Relaxed crystal structures

Sb3Te (Cmcm), relaxed in r2SCAN+rVV10:
{"group": "Cmcm", "cell": {"a": 8.911, "b": 8.964, "c": 6.134}, "sites": [["Sb", "4c", 0, 0.0183, 0.25], ["Sb", "8g", 0.2395, 0.24, 0.25], ["Te", "4c", 0, 0.4983, 0.25]]}

Zr3Cd4 (I4/mmm), relaxed in r2SCAN+rVV10:
{"group": "I4/mmm", "cell": {"a": 3.138, "c": 30.163}, "sites": [["Zr", "2a", 0, 0, 0], ["Zr", "4e", 0, 0, 0.2876], ["Cd", "4e", 0, 0, 0.1381], ["Cd", "4e", 0, 0, 0.4291]]}

La3Ni (Pnma), relaxed in r2SCAN+rVV10:
{"group": "Pnma", "cell": {"a": 7.011, "b": 10.107, "c": 6.645}, "sites": [["La", "4c", 0.0332, 0.25, 0.1408], ["La", "8d", 0.1592, 0.0655, 0.6756], ["Ni", "4c", 0.3766, 0.25, 0.93]]}

Zr2Ni (I4/mcm), relaxed in r2SCAN+rVV10:
{"group": "I4/mcm", "cell": {"a": 6.456, "c": 5.217}, "sites": [["Zr", "8h", 0.1641, 0.6641, 0], ["Ni", "4a", 0, 0, 0.25]]}

Ag5Ga (C2/m), relaxed in r2SCAN+rVV10:
{"group": "C2/m", "cell": {"a": 4.984, "b": 8.604, "c": 4.975, "beta": 109.82}, "sites": [["Ag", "2a", 0, 0, 0], ["Ag", "4g", 0, 0.3361, 0], ["Ag", "4h", 0, 0.167, 0.5], ["Ga", "2d", 0, 0.5, 0.5]]}

Ag5Ga (P-62m), relaxed in r2SCAN+rVV10:
{"group": "P-62m", "cell": {"a": 4.96, "c": 4.699}, "sites": [["Ga", "1a", 0, 0, 0], ["Ag", "2c", "1/3", "2/3", 0], ["Ag", "3g", 0.3278, 0, 0.5]]}

Cu8Ga (I4/mmm), relaxed in r2SCAN+rVV10:
{"group": "I4/mmm", "cell": {"a": 7.607, "c": 3.61}, "sites": [["Cu", "8h", 0.332, 0.332, 0], ["Cu", "8i", 0.3352, 0, 0], ["Ga", "2a", 0, 0, 0]]}

Cu (Fm-3m), relaxed in r2SCAN+rVV10:
{"group": "Fm-3m", "cell": {"a": 3.561}, "sites": [["Cu", "4a", 0, 0, 0]]}
